Relaxed structures from a DFT study of an O vacancy holding one H in amorphous Ga2O3

They can include metastable forms and reference structures, such as a clean host or a free molecule. Learned potentials proposed many of the starting structures, and made any amorphous part.

A periodic cell (Ga72HO107, charge +1), relaxed in r2SCAN:
180
Lattice="12.7443 0 0 0 12.7443 0 0 0 12.7443" pbc="T T T"
O 3.398 11.096 0.199
Ga 7.877 12.071 0.216
O 4.25 3.764 0.522
O 0.9 12.354 0.466
O 8.901 10.508 0.623
Ga 1.645 10.661 0.602
O 10.822 3.952 0.67
O 9.818 7.737 0.673
O 6.199 11.325 0.706
Ga 8.055 7.09 0.77
Ga 11.779 12.357 0.821
O 0.821 2.496 0.88
O 1.588 5.2 0.904
O 7.797 5.316 0.93
O 5.219 6.306 0.899
Ga 8.739 3.69 1.066
Ga 5.97 4.514 1.081
Ga 5.99 9.533 1.117
Ga 2.011 1.147 1.211
O 12.7 7.483 1.29
O 6.927 2.944 1.395
O 8.323 0.511 1.549
Ga 11.932 2.795 1.573
O 11.525 10.688 1.619
Ga 4.48 11.822 1.613
O 11.144 1.079 1.702
Ga 2.818 4.021 1.679
O 7.086 8.289 1.852
Ga 10.991 7.324 1.995
O 3.093 7.659 2.009
Ga 1.509 6.659 2.151
O 1.477 9.864 2.249
O 5.239 0.592 2.291
Ga 9.703 10.41 2.328
Ga 6.901 1.417 2.383
O 4.684 10.136 2.421
O 2.83 2.422 2.496
O 2.757 12.644 2.554
O 9.327 3.108 2.69
Ga 4.569 6.501 2.687
Ga 3.136 9.255 2.934
Ga 9.577 1.154 3.006
O 5.622 4.933 2.969
O 2.998 5.338 3.046
O 10.747 8.856 3.107
Ga 12.533 10.081 3.137
O 12.091 3.725 3.196
O 10.448 6.145 3.182
Ga 4.077 1.478 3.434
Ga 10.348 4.384 3.549
O 8.134 10.116 3.519
O 10.011 11.92 3.564
O 0.11 11.816 3.694
Ga 7.018 8.608 3.815
O 7.857 1.101 3.942
O 0.887 6.602 3.933
O 5.323 7.753 3.875
Ga 1.727 12.667 4.21
O 5.599 2.24 4.259
O 8.285 7.321 4.301
O 10.744 1.661 4.409
Ga 11.617 0.092 4.63
Ga 5.624 4.045 4.556
Ga 12.721 2.803 4.657
Ga 9.96 8.057 4.669
O 3.028 9.1 4.707
Ga 2.219 5.441 4.825
O 0.005 9.361 4.901
Ga 8.953 11.147 4.916
O 0.491 1.101 5.036
O 3.101 1.238 4.994
O 1.654 3.66 5.062
O 9.362 4.529 5.136
Ga 6.765 0.96 5.41
O 2.526 11.557 5.425
Ga 8.127 5.887 5.527
Ga 0.075 7.312 5.458
O 9.945 9.711 5.541
Ga 4.521 8.208 5.583
O 3.325 6.699 5.68
O 6.368 9.352 5.719
O 4.176 4.221 5.768
O 6.6 4.975 5.784
O 11.022 7.065 5.844
O 5.372 12.389 5.785
Ga 1.873 9.891 6.028
O 7.878 12.1 6.024
O 11.914 3.674 6.08
Ga 2.989 2.825 6.154
O 10.964 12.011 6.206
Ga 3.661 0.003 6.424
Ga 11.614 10.188 6.362
O 1.047 5.846 6.489
Ga 10.148 3.635 6.558
Ga 6.45 11.04 6.554
O 6.933 2.048 6.892
O 8.47 7.11 6.896
O 5.586 7.222 6.856
O 0.969 8.247 6.869
Ga 5.043 5.428 7.051
O 9.765 2.012 7.25
Ga 0.49 4.271 7.225
O 3.353 9.126 7.181
O 0.512 10.772 7.17
O 3.99 1.68 7.305
Ga 2.467 7.122 7.328
Ga 7.072 8.275 7.333
Ga 10.717 0.427 7.632
O 2.027 3.343 7.723
Ga 10.195 6.906 7.704
O 9.707 4.945 7.811
O 11.155 9.007 7.774
O 8.122 9.944 7.89
O 2.827 11.971 8.004
Ga 8.138 1.479 8.22
Ga 5.451 2.301 8.206
O 3.54 5.871 8.2
O 5.611 10.778 8.193
O 12.43 0.769 8.292
O 5.631 4.167 8.394
Ga 3.813 10.422 8.436
Ga 0.938 12.08 8.388
Ga 0.001 8.204 8.521
O 11.88 6.559 8.584
O 9.261 0.092 8.762
O 12.331 3.84 8.772
Ga 9.773 9.702 8.932
O 6.38 0.905 9.046
O 1.798 7.45 9.226
O 6.614 8.313 9.224
O 9.527 7.762 9.305
Ga 8.904 4.426 9.378
O 10.98 11.159 9.42
Ga 2.581 3.077 9.469
Ga 7.045 10.129 9.493
O 8.109 2.784 9.582
Ga 12.481 2.173 9.678
H 0.267 9.309 9.675
O 7.578 5.603 9.842
O 4.227 2.554 10.037
Ga 11.87 5.282 9.952
Ga 3.116 6.119 9.988
O 1.501 1.684 10.056
Ga 5.961 4.75 10.133
Ga 7.92 7.369 10.116
O 3.503 9.639 10.096
O 1.004 11.724 10.267
Ga 5.62 0.051 10.431
O 8.731 10.096 10.489
O 3.881 12.196 10.511
Ga 9.995 12.716 10.528
O 10.929 1.715 10.572
O 2.231 4.59 10.562
O 10.209 4.794 10.595
Ga 2.096 8.633 10.649
O 4.882 6.13 10.685
Ga 12.133 10.754 10.819
O 6.145 11.046 10.815
Ga 2.297 0.27 11.003
O 12.5 3.721 11.233
Ga 7.497 2.13 11.334
O 12.729 6.388 11.34
O 8.348 0.235 11.402
O 11.218 9.156 11.549
Ga 4.452 10.516 11.462
O 6.217 3.656 11.566
O 2.784 7.21 11.618
Ga 10.652 3.286 11.673
O 5.943 1.149 11.891
Ga 4.578 2.482 11.926
O 7.883 7.936 11.864
O 11.174 11.994 11.865
Ga 0.978 4.861 11.966
O 1.022 9.43 11.998
Ga 9.368 9.222 12.055
O 8.908 2.848 12.205
Ga 4.539 7.17 12.21
Ga 12.437 7.974 12.255
O 3.079 1.256 12.418
O 5.056 8.932 12.379

A periodic cell (Ga72HO107, charge +1), relaxed in HSE06:
180
Lattice="12.7443 0 0 0 12.7443 0 0 0 12.7443" pbc="T T T"
O 3.406 11.098 0.204
Ga 7.887 12.065 0.216
O 4.269 3.772 0.51
O 0.898 12.336 0.483
O 8.909 10.504 0.627
Ga 1.655 10.656 0.606
O 10.803 3.909 0.674
O 9.819 7.74 0.684
O 6.209 11.314 0.704
Ga 8.067 7.078 0.765
Ga 11.783 12.346 0.835
O 0.789 2.46 0.89
O 1.6 5.194 0.901
O 7.787 5.308 0.927
O 5.201 6.307 0.904
Ga 8.723 3.672 1.052
Ga 5.968 4.523 1.111
Ga 5.987 9.524 1.113
Ga 2.007 1.149 1.206
O 12.695 7.471 1.294
O 6.909 2.946 1.396
O 8.305 0.514 1.543
Ga 11.909 2.758 1.581
O 11.526 10.679 1.635
Ga 4.497 11.815 1.605
O 11.127 1.05 1.722
Ga 2.849 4.039 1.675
O 7.083 8.275 1.838
Ga 10.988 7.316 2.005
O 3.08 7.665 2.033
Ga 1.505 6.654 2.153
O 5.222 0.586 2.295
O 1.484 9.875 2.259
Ga 9.708 10.396 2.331
Ga 6.879 1.411 2.366
O 4.681 10.131 2.409
O 2.841 2.437 2.471
O 2.743 12.668 2.569
O 9.298 3.096 2.68
Ga 4.559 6.51 2.688
Ga 3.136 9.262 2.946
Ga 9.542 1.142 3.01
O 5.608 4.94 2.978
O 2.997 5.349 3.044
O 10.433 6.11 3.147
O 10.746 8.843 3.117
Ga 12.538 10.085 3.147
O 12.066 3.696 3.199
Ga 4.053 1.476 3.432
Ga 10.328 4.36 3.533
O 8.135 10.082 3.52
O 9.984 11.902 3.558
O 0.09 11.813 3.715
Ga 7.027 8.578 3.796
O 7.811 1.081 3.928
O 0.885 6.607 3.936
O 5.328 7.754 3.87
Ga 1.706 12.675 4.205
O 5.57 2.244 4.265
O 8.298 7.318 4.313
O 10.673 1.643 4.42
Ga 11.596 0.113 4.617
Ga 5.626 4.045 4.561
Ga 0.026 2.849 4.655
Ga 9.957 8.081 4.688
O 3.061 9.141 4.721
Ga 2.219 5.469 4.827
O 0.006 9.36 4.907
Ga 8.933 11.134 4.904
O 0.47 1.129 4.973
O 3.086 1.256 5.003
O 1.684 3.685 5.055
O 9.377 4.524 5.136
Ga 6.741 0.95 5.405
O 2.496 11.582 5.435
Ga 8.144 5.877 5.529
Ga 0.079 7.326 5.461
O 9.95 9.729 5.548
Ga 4.535 8.211 5.58
O 3.313 6.728 5.673
O 6.358 9.342 5.731
O 4.189 4.242 5.776
O 6.617 4.966 5.778
O 11.026 7.08 5.842
O 5.35 12.386 5.788
Ga 1.884 9.902 6.043
O 7.851 12.076 6.005
O 11.941 3.667 6.09
Ga 3.009 2.844 6.159
O 10.992 12.024 6.207
Ga 3.644 0.017 6.422
Ga 11.624 10.202 6.365
Ga 10.17 3.632 6.546
O 1.049 5.856 6.489
Ga 6.424 11.033 6.547
O 5.594 7.213 6.845
O 6.926 2.016 6.897
O 8.477 7.105 6.893
O 0.973 8.252 6.871
Ga 5.057 5.426 7.056
Ga 0.501 4.287 7.239
O 3.349 9.134 7.193
O 0.52 10.766 7.185
O 3.997 1.688 7.301
O 9.776 2.022 7.252
Ga 2.478 7.141 7.329
Ga 7.078 8.271 7.328
Ga 10.724 0.439 7.623
O 2.036 3.354 7.721
Ga 10.203 6.897 7.701
O 9.726 4.942 7.802
O 11.164 9.023 7.777
O 8.123 9.934 7.898
O 2.826 11.974 8.005
Ga 8.149 1.485 8.214
Ga 5.452 2.296 8.218
O 3.554 5.891 8.195
O 5.609 10.776 8.193
O 12.431 0.764 8.299
O 5.633 4.163 8.393
Ga 3.812 10.43 8.443
Ga 0.937 12.076 8.397
Ga 0.001 8.207 8.518
O 11.883 6.562 8.59
O 9.277 0.11 8.759
O 12.353 3.848 8.784
Ga 9.77 9.697 8.932
O 6.39 0.928 9.079
O 1.807 7.454 9.222
O 6.625 8.303 9.216
O 9.537 7.758 9.293
Ga 8.916 4.428 9.365
O 10.961 11.157 9.443
Ga 2.574 3.082 9.471
Ga 7.043 10.117 9.49
O 8.126 2.79 9.565
Ga 12.481 2.176 9.676
H 0.275 9.292 9.697
O 7.591 5.605 9.828
O 4.213 2.546 10.033
Ga 11.876 5.287 9.962
Ga 3.126 6.122 9.98
O 1.497 1.691 10.054
Ga 5.978 4.755 10.123
Ga 7.936 7.37 10.108
O 3.493 9.652 10.101
O 0.996 11.729 10.274
Ga 5.618 0.046 10.436
O 8.721 10.063 10.49
O 3.88 12.198 10.515
Ga 10 12.726 10.529
O 10.938 1.721 10.576
O 2.234 4.6 10.555
O 10.215 4.791 10.587
Ga 2.098 8.629 10.646
O 4.89 6.121 10.682
Ga 12.121 10.768 10.83
O 6.135 11.04 10.803
Ga 2.301 0.282 10.995
O 12.499 3.744 11.24
Ga 7.493 2.125 11.306
O 12.736 6.4 11.345
O 8.354 0.226 11.402
O 6.218 3.633 11.524
Ga 4.45 10.513 11.462
O 2.803 7.21 11.603
O 11.229 9.167 11.569
Ga 10.648 3.288 11.669
O 5.943 1.146 11.89
Ga 4.588 2.485 11.915
O 7.907 7.912 11.858
O 11.178 12.009 11.875
Ga 0.986 4.875 11.961
O 1.043 9.414 12.012
Ga 9.374 9.216 12.06
O 8.894 2.851 12.184
Ga 4.551 7.165 12.2
Ga 12.448 7.982 12.265
O 3.071 1.263 12.412
O 5.059 8.927 12.375

A periodic cell (Ga72HO107, net moment 1 μB), relaxed in r2SCAN:
180
Lattice="12.7443 0 0 0 12.7443 0 0 0 12.7443" pbc="T T T"
O 3.466 11.179 0.247
Ga 7.95 12.046 0.235
O 4.178 3.871 0.397
O 9.78 7.689 0.645
O 8.96 10.486 0.62
O 0.941 12.532 0.596
O 10.861 3.975 0.686
Ga 1.686 10.831 0.66
O 6.282 11.289 0.712
O 1.563 5.199 0.793
Ga 8.024 7.054 0.763
O 7.771 5.282 0.933
O 5.257 6.329 0.885
Ga 11.82 12.445 0.879
Ga 5.917 4.477 1.04
Ga 8.727 3.684 1.08
Ga 6.019 9.488 1.056
O 12.72 7.475 1.193
Ga 2.174 1.162 1.28
O 1.065 2.655 1.383
O 6.904 2.907 1.401
O 8.402 0.51 1.558
Ga 12.019 2.912 1.63
Ga 2.703 3.933 1.635
O 11.561 10.772 1.648
O 11.217 1.198 1.73
Ga 4.604 11.766 1.652
O 7.104 8.279 1.848
Ga 11.027 7.348 1.909
O 3.083 7.64 1.989
Ga 1.495 6.621 2.069
O 3.313 2.372 2.344
O 1.519 9.917 2.252
Ga 9.742 10.439 2.325
Ga 6.975 1.393 2.411
O 4.738 10.06 2.409
O 5.415 0.402 2.496
O 2.84 12.63 2.622
O 9.318 3.161 2.722
Ga 4.538 6.468 2.653
O 5.576 4.897 2.938
Ga 3.15 9.234 2.908
Ga 9.642 1.205 3.027
O 2.924 5.306 2.976
O 10.769 8.878 3.037
Ga 12.572 10.114 3.124
O 10.436 6.235 3.166
O 12.057 3.818 3.278
Ga 4.206 1.368 3.518
O 8.143 10.132 3.498
Ga 10.325 4.472 3.553
O 10.041 11.953 3.577
O 0.144 11.844 3.717
Ga 6.997 8.627 3.796
O 0.861 6.624 3.883
O 5.318 7.71 3.862
O 7.944 1.127 3.975
Ga 1.755 12.685 4.242
O 5.677 2.22 4.33
O 8.266 7.345 4.303
O 10.807 1.695 4.439
Ga 5.617 4.035 4.535
Ga 9.975 8.049 4.572
Ga 11.649 0.1 4.665
Ga 12.681 2.81 4.701
O 3.041 9.115 4.688
Ga 2.165 5.442 4.766
O 0.001 9.38 4.876
Ga 8.954 11.155 4.897
O 3.121 1.244 5.011
O 1.656 3.647 4.978
O 0.516 1.115 5.082
O 9.385 4.589 5.167
Ga 6.813 0.968 5.432
Ga 0.062 7.326 5.418
Ga 8.101 5.917 5.517
O 9.957 9.708 5.481
O 2.548 11.566 5.451
O 3.28 6.685 5.646
Ga 4.496 8.174 5.552
O 6.364 9.353 5.702
O 4.187 4.215 5.754
O 6.598 4.973 5.756
O 11.005 7.098 5.812
O 5.374 12.413 5.821
Ga 1.878 9.897 6.02
O 7.869 12.082 6.018
Ga 2.977 2.841 6.117
O 11.919 3.637 6.186
O 10.947 12.029 6.217
Ga 11.597 10.203 6.337
Ga 3.665 0.014 6.477
O 1.009 5.841 6.454
Ga 10.131 3.659 6.587
Ga 6.429 11.035 6.559
O 5.568 7.213 6.83
O 0.958 8.256 6.823
O 6.952 2.039 6.927
O 8.434 7.097 6.917
Ga 5.039 5.413 7.046
O 0.497 10.793 7.149
O 3.332 9.104 7.172
O 3.973 1.709 7.327
O 9.733 2.031 7.267
Ga 0.474 4.31 7.296
Ga 2.443 7.099 7.314
Ga 7.043 8.283 7.326
Ga 10.716 0.472 7.637
O 2.028 3.384 7.664
Ga 10.171 6.987 7.662
O 11.115 9.047 7.764
O 9.751 4.953 7.877
O 8.114 9.934 7.911
O 2.822 11.955 8.02
Ga 5.46 2.299 8.219
O 3.535 5.852 8.187
O 5.58 10.718 8.188
O 12.42 0.807 8.279
Ga 8.127 1.435 8.26
O 5.681 4.176 8.378
Ga 0.919 12.109 8.38
O 11.863 6.63 8.495
Ga 0.016 8.277 8.476
Ga 3.772 10.378 8.455
O 9.265 0.045 8.743
O 12.451 3.902 8.935
O 6.362 0.857 9.041
Ga 9.781 9.723 8.986
O 1.77 7.417 9.187
O 6.6 8.28 9.216
O 9.531 7.755 9.32
Ga 2.621 3.106 9.392
Ga 8.899 4.377 9.409
Ga 7.023 10.098 9.503
O 8.081 2.748 9.615
H 0.324 9.411 9.555
O 10.998 11.142 9.553
Ga 12.52 2.149 9.775
Ga 11.745 5.388 9.83
O 1.584 1.671 9.896
O 7.6 5.575 9.89
O 4.274 2.621 10.001
Ga 3.073 6.135 9.98
Ga 5.952 4.742 10.138
Ga 7.914 7.355 10.115
O 3.379 9.628 10.116
O 0.971 11.854 10.249
Ga 5.638 0.023 10.46
O 10.864 1.675 10.486
O 2.203 4.569 10.51
O 8.702 10.067 10.516
O 3.886 12.2 10.513
Ga 10.023 12.665 10.528
O 10.254 4.663 10.604
O 4.856 6.114 10.667
Ga 1.92 8.628 10.707
O 6.1 11.002 10.817
Ga 2.313 0.311 10.938
Ga 12.206 10.763 10.971
O 12.561 6.108 11.332
O 8.354 0.203 11.401
Ga 7.508 2.117 11.378
Ga 4.377 10.499 11.446
O 12.624 3.22 11.499
O 11.229 9.097 11.545
O 6.248 3.667 11.591
O 2.769 7.215 11.606
Ga 10.706 3.188 11.715
O 5.925 1.163 11.895
Ga 4.561 2.522 11.9
Ga 0.916 4.691 11.893
O 7.844 7.919 11.863
O 11.214 12.049 11.939
O 0.975 9.845 11.996
Ga 12.549 7.878 12.084
Ga 9.397 9.164 12.061
Ga 4.512 7.151 12.199
O 8.944 2.797 12.253
O 3.026 1.343 12.355
O 5.018 8.926 12.359

A periodic cell (Ga72HO107, net moment 1 μB), relaxed in HSE06:
180
Lattice="12.7443 0 0 0 12.7443 0 0 0 12.7443" pbc="T T T"
O 3.473 11.178 0.248
Ga 7.96 12.043 0.237
O 4.196 3.845 0.414
O 8.968 10.484 0.625
O 0.939 12.525 0.621
O 10.852 3.944 0.682
O 9.775 7.69 0.659
Ga 1.693 10.835 0.662
O 6.291 11.281 0.715
O 1.576 5.207 0.783
Ga 8.028 7.047 0.762
O 7.758 5.279 0.936
O 5.226 6.321 0.89
Ga 11.822 12.434 0.891
Ga 8.711 3.675 1.071
Ga 5.909 4.481 1.073
Ga 6.012 9.486 1.059
O 12.71 7.46 1.193
Ga 2.163 1.17 1.275
O 1.052 2.66 1.338
O 6.896 2.914 1.411
O 8.39 0.514 1.558
Ga 12.011 2.889 1.626
Ga 2.703 3.94 1.624
Ga 4.614 11.766 1.642
O 11.215 1.181 1.74
O 11.561 10.767 1.669
O 7.094 8.268 1.839
Ga 11.021 7.342 1.918
O 3.069 7.644 2.015
Ga 1.489 6.62 2.07
O 1.524 9.926 2.256
Ga 9.746 10.426 2.33
Ga 6.963 1.392 2.403
O 3.261 2.384 2.368
O 4.731 10.065 2.4
O 5.39 0.426 2.47
O 2.831 12.649 2.631
O 9.31 3.154 2.709
Ga 4.521 6.471 2.658
Ga 3.149 9.242 2.919
Ga 9.625 1.201 3.029
O 5.559 4.903 2.953
O 2.911 5.31 2.974
O 10.763 8.867 3.044
O 10.434 6.208 3.146
Ga 12.582 10.12 3.133
O 12.051 3.793 3.272
Ga 4.185 1.375 3.512
Ga 10.321 4.455 3.541
O 8.146 10.104 3.5
O 10.021 11.944 3.574
O 0.137 11.84 3.734
Ga 7.002 8.604 3.788
O 0.853 6.627 3.885
O 5.317 7.713 3.858
O 7.918 1.121 3.967
Ga 1.749 12.689 4.239
O 5.659 2.22 4.329
O 8.277 7.341 4.31
O 10.78 1.686 4.437
Ga 5.622 4.033 4.545
Ga 9.97 8.071 4.588
Ga 11.641 0.109 4.656
Ga 12.699 2.828 4.7
O 3.061 9.139 4.699
Ga 2.156 5.458 4.764
O 12.739 9.378 4.877
Ga 8.941 11.145 4.888
O 0.508 1.13 5.041
O 3.117 1.255 5.021
O 1.662 3.667 5.003
O 9.398 4.583 5.163
Ga 6.798 0.959 5.428
Ga 0.063 7.339 5.419
Ga 8.116 5.908 5.517
O 9.962 9.724 5.486
O 2.533 11.58 5.458
O 3.268 6.698 5.639
Ga 4.502 8.17 5.55
O 6.363 9.342 5.71
O 4.201 4.223 5.765
O 6.614 4.967 5.754
O 11.007 7.114 5.81
O 5.365 12.406 5.821
Ga 1.892 9.905 6.035
O 7.851 12.063 6.001
Ga 2.994 2.851 6.126
O 11.931 3.633 6.185
O 10.973 12.039 6.219
Ga 11.606 10.212 6.341
Ga 3.661 0.02 6.474
O 1.006 5.852 6.459
Ga 10.144 3.66 6.582
Ga 6.414 11.027 6.552
O 5.572 7.205 6.82
O 0.961 8.261 6.82
O 6.949 2.012 6.93
O 8.44 7.097 6.909
Ga 5.047 5.412 7.053
O 3.33 9.109 7.18
O 0.506 10.788 7.16
O 3.985 1.709 7.324
O 9.743 2.038 7.263
Ga 0.492 4.307 7.285
Ga 2.444 7.107 7.313
Ga 7.047 8.279 7.321
Ga 10.726 0.483 7.631
O 2.045 3.39 7.671
Ga 10.175 6.985 7.661
O 11.122 9.061 7.768
O 9.753 4.954 7.865
O 8.115 9.927 7.919
O 2.824 11.954 8.017
Ga 5.464 2.293 8.227
O 3.544 5.873 8.186
O 5.58 10.715 8.185
O 12.425 0.802 8.286
Ga 8.14 1.438 8.256
O 5.676 4.171 8.383
Ga 0.921 12.105 8.388
O 11.858 6.638 8.502
Ga 0.017 8.278 8.471
Ga 3.773 10.381 8.459
O 9.284 0.06 8.741
O 12.461 3.905 8.92
Ga 9.779 9.719 8.99
O 6.375 0.875 9.065
O 1.772 7.425 9.182
O 6.608 8.271 9.207
O 9.532 7.755 9.308
Ga 2.618 3.113 9.402
Ga 8.904 4.384 9.398
Ga 7.022 10.087 9.501
O 8.098 2.753 9.601
H 0.327 9.411 9.563
O 10.985 11.134 9.581
Ga 12.521 2.158 9.774
Ga 11.757 5.382 9.825
O 1.581 1.683 9.908
O 7.605 5.577 9.88
O 4.263 2.609 10.004
Ga 3.077 6.145 9.975
Ga 5.961 4.746 10.135
Ga 7.923 7.356 10.109
O 3.37 9.641 10.119
O 0.974 11.864 10.252
Ga 5.64 0.019 10.461
O 10.878 1.672 10.496
O 2.208 4.582 10.508
O 8.692 10.038 10.518
O 3.89 12.203 10.517
Ga 10.036 12.667 10.531
O 10.26 4.66 10.585
O 4.859 6.107 10.669
Ga 1.915 8.632 10.706
O 6.093 10.996 10.805
Ga 2.322 0.32 10.929
Ga 12.208 10.763 10.986
O 12.559 6.106 11.327
O 8.37 0.195 11.406
Ga 7.508 2.115 11.354
Ga 4.377 10.497 11.445
O 12.615 3.247 11.476
O 6.245 3.648 11.561
O 2.784 7.228 11.591
O 11.229 9.094 11.561
Ga 10.699 3.192 11.705
O 5.935 1.158 11.89
Ga 4.574 2.516 11.896
Ga 0.917 4.697 11.889
O 7.862 7.897 11.86
O 11.226 12.051 11.95
O 0.98 9.863 11.997
Ga 12.545 7.87 12.083
Ga 9.398 9.158 12.067
O 8.931 2.806 12.238
Ga 4.519 7.15 12.192
O 3.031 1.333 12.358
O 5.022 8.924 12.359

A periodic cell (Ga72HO107, charge -1), relaxed in r2SCAN:
180
Lattice="12.7443 0 0 0 12.7443 0 0 0 12.7443" pbc="T T T"
Ga 7.981 12.041 0.241
O 3.492 11.225 0.281
O 4.195 3.902 0.368
O 9.76 7.669 0.634
O 8.972 10.476 0.625
O 10.854 3.968 0.681
Ga 1.693 10.95 0.72
O 6.325 11.277 0.729
O 0.924 12.642 0.693
O 1.579 5.206 0.774
Ga 8.012 7.04 0.763
O 7.782 5.261 0.923
O 5.3 6.336 0.89
Ga 11.811 12.482 0.903
Ga 5.93 4.472 1.047
Ga 6.037 9.476 1.048
Ga 8.744 3.668 1.068
O 12.727 7.478 1.162
Ga 2.192 1.214 1.287
O 6.907 2.894 1.396
O 1.089 2.705 1.464
O 8.41 0.513 1.567
Ga 12.029 2.936 1.637
Ga 2.726 3.96 1.629
Ga 4.668 11.754 1.644
O 11.557 10.81 1.672
O 11.211 1.232 1.762
Ga 11.043 7.357 1.864
O 7.113 8.271 1.858
Ga 1.487 6.643 2.032
O 3.087 7.648 1.992
O 3.399 2.395 2.295
O 1.542 9.967 2.28
Ga 9.744 10.447 2.332
Ga 6.978 1.394 2.422
O 4.762 10.053 2.416
O 5.433 0.382 2.523
Ga 4.546 6.475 2.649
O 9.306 3.177 2.731
O 2.839 12.679 2.654
O 5.59 4.898 2.938
Ga 3.16 9.243 2.908
Ga 9.643 1.222 3.044
O 2.947 5.314 2.971
O 10.76 8.881 3.005
Ga 12.576 10.118 3.119
O 10.439 6.263 3.15
O 12.041 3.838 3.288
Ga 4.188 1.348 3.513
Ga 10.315 4.5 3.547
O 8.132 10.138 3.501
O 10.028 11.963 3.589
Ga 6.993 8.63 3.805
O 0.133 11.832 3.76
O 0.866 6.625 3.864
O 5.32 7.705 3.873
O 7.946 1.137 3.987
O 5.671 2.204 4.326
O 8.261 7.343 4.31
Ga 1.744 12.686 4.251
O 10.802 1.704 4.462
Ga 5.625 4.021 4.529
Ga 9.987 8.025 4.532
Ga 11.638 0.102 4.683
Ga 12.681 2.82 4.698
Ga 2.159 5.449 4.745
O 3.044 9.106 4.689
O 1.664 3.65 4.949
O 12.723 9.351 4.853
Ga 8.95 11.147 4.906
O 3.119 1.25 5.021
O 0.51 1.123 5.084
O 9.389 4.602 5.164
Ga 6.799 0.948 5.431
Ga 0.068 7.345 5.398
O 2.558 11.561 5.442
Ga 8.103 5.923 5.532
O 9.953 9.688 5.458
Ga 4.489 8.165 5.569
O 3.276 6.672 5.652
O 6.361 9.348 5.717
O 4.203 4.199 5.751
O 6.611 4.957 5.751
O 11.011 7.097 5.798
O 5.367 12.398 5.845
Ga 1.894 9.892 6.03
O 7.855 12.07 6.022
Ga 2.975 2.843 6.107
O 11.921 3.633 6.189
O 10.91 12.018 6.217
Ga 11.583 10.184 6.325
O 0.998 5.838 6.439
Ga 3.656 0.001 6.489
Ga 10.131 3.657 6.579
Ga 6.423 11.022 6.596
O 5.579 7.195 6.826
O 0.964 8.261 6.807
O 6.934 2.011 6.929
O 8.441 7.1 6.931
Ga 5.056 5.391 7.045
O 0.479 10.82 7.089
O 3.343 9.101 7.172
O 3.954 1.7 7.339
O 9.711 2.033 7.258
Ga 0.464 4.319 7.302
Ga 2.426 7.05 7.324
Ga 7.041 8.279 7.335
Ga 10.699 0.478 7.627
O 2.026 3.4 7.641
Ga 10.193 7.043 7.658
O 11.093 9.04 7.762
O 9.764 4.949 7.867
O 8.093 9.938 7.926
O 2.803 11.927 8.016
O 12.407 0.824 8.235
Ga 5.449 2.275 8.227
O 3.56 5.803 8.182
O 5.552 10.697 8.216
Ga 8.111 1.414 8.258
O 5.722 4.147 8.358
Ga 0.893 12.109 8.355
O 11.866 6.646 8.503
Ga 0.057 8.286 8.494
Ga 3.735 10.345 8.5
O 9.257 0.033 8.735
O 12.457 3.898 8.942
Ga 9.783 9.73 9.017
O 6.347 0.829 9.051
O 1.787 7.358 9.145
O 6.596 8.261 9.222
O 9.528 7.762 9.334
Ga 2.631 3.134 9.367
Ga 8.908 4.345 9.382
H 0.354 9.51 9.426
Ga 7 10.08 9.528
O 8.072 2.725 9.609
O 10.99 11.144 9.599
O 1.599 1.698 9.846
Ga 12.526 2.133 9.761
Ga 11.725 5.383 9.821
O 7.627 5.555 9.874
O 4.283 2.635 9.985
Ga 3.112 6.133 9.976
Ga 5.987 4.706 10.117
Ga 7.914 7.336 10.118
O 3.286 9.596 10.155
O 0.912 11.956 10.213
O 10.856 1.672 10.448
O 2.214 4.568 10.506
O 8.677 10.06 10.532
O 3.855 12.19 10.509
Ga 5.615 12.74 10.472
Ga 10.026 12.663 10.526
O 10.246 4.616 10.586
O 4.928 6.096 10.631
Ga 1.819 8.536 10.821
O 6.051 10.973 10.835
Ga 2.292 0.334 10.902
Ga 12.216 10.793 11.044
O 8.345 0.19 11.395
Ga 7.507 2.091 11.379
O 12.477 5.998 11.372
O 12.644 3.145 11.529
Ga 4.307 10.475 11.454
O 6.269 3.638 11.578
O 2.868 7.152 11.594
O 11.228 9.102 11.565
Ga 10.719 3.166 11.706
O 5.906 1.147 11.897
Ga 4.56 2.529 11.888
Ga 0.913 4.659 11.881
O 7.819 7.904 11.865
Ga 12.622 7.85 11.978
O 0.961 10.134 12.047
O 11.19 12.098 11.971
Ga 9.413 9.147 12.064
Ga 4.589 7.128 12.168
O 2.998 1.378 12.328
O 8.957 2.757 12.254
O 5.013 8.925 12.37
